Relaxed crystal structures

K2CdGeO4 (I-4), relaxed in r2SCAN:
{"group": "I-4", "cell": {"a": 5.929, "c": 7.542}, "sites": [["Ge", "2a", 0, 0, 0], ["Cd", "2c", 0, 0.5, 0.25], ["K", "2b", 0, 0, 0.5], ["K", "2d", 0, 0.5, 0.75], ["O", "8g", 0.1473, 0.2055, 0.1239]]}

RbKO2 (Imm2), relaxed in r2SCAN:
{"group": "Imm2", "cell": {"a": 4.076, "b": 5.877, "c": 6.895}, "sites": [["K", "2b", 0, 0.5, 0.265], ["Rb", "2b", 0, 0.5, 0.7484], ["O", "4d", 0, 0.1282, -0.0061]]}

CsKO2 (Imm2), relaxed in r2SCAN:
{"group": "Imm2", "cell": {"a": 4.109, "b": 6.292, "c": 7.146}, "sites": [["K", "2b", 0, 0.5, 0.286], ["Cs", "2b", 0, 0.5, 0.7726], ["O", "4d", 0, 0.1194, -0.0026]]}

CsKO2 (Pmn21), relaxed in r2SCAN:
{"group": "Pmn2_1", "cell": {"a": 4.117, "b": 6.641, "c": 7.02}, "sites": [["Cs", "2a", 0, 0.1924, 0], ["K", "2a", 0, 0.339, 0.4731], ["O", "2a", 0, 0.6083, 0.7371], ["O", "2a", 0, 0.8223, 0.8033]]}

Cs3K(O2)2 (Pm), relaxed in r2SCAN:
{"group": "Pm", "cell": {"a": 6.556, "b": 4.212, "c": 7.402, "beta": 85.34}, "sites": [["Cs", "1a", 0.205, 0, 0], ["Cs", "1b", 0.7948, 0.5, 0.4977], ["Cs", "1a", 0.3022, 0, 0.4909], ["K", "1b", 0.6849, 0.5, 0.9607], ["O", "1a", 0.6276, 0, 0.7417], ["O", "1a", 0.8482, 0, 0.782], ["O", "1b", 0.3846, 0.5, 0.2162], ["O", "1b", 0.1615, 0.5, 0.2726]]}

Cs4K2(O2)3 (Immm), relaxed in r2SCAN:
{"group": "Immm", "cell": {"a": 4.211, "b": 6.238, "c": 21.693}, "sites": [["Cs", "4j", 0.5, 0, 0.0874], ["Cs", "4j", 0.5, 0, 0.5893], ["K", "4j", 0.5, 0, 0.253], ["O", "4g", 0, 0.1197, 0], ["O", "8l", 0, 0.1207, 0.3228]]}
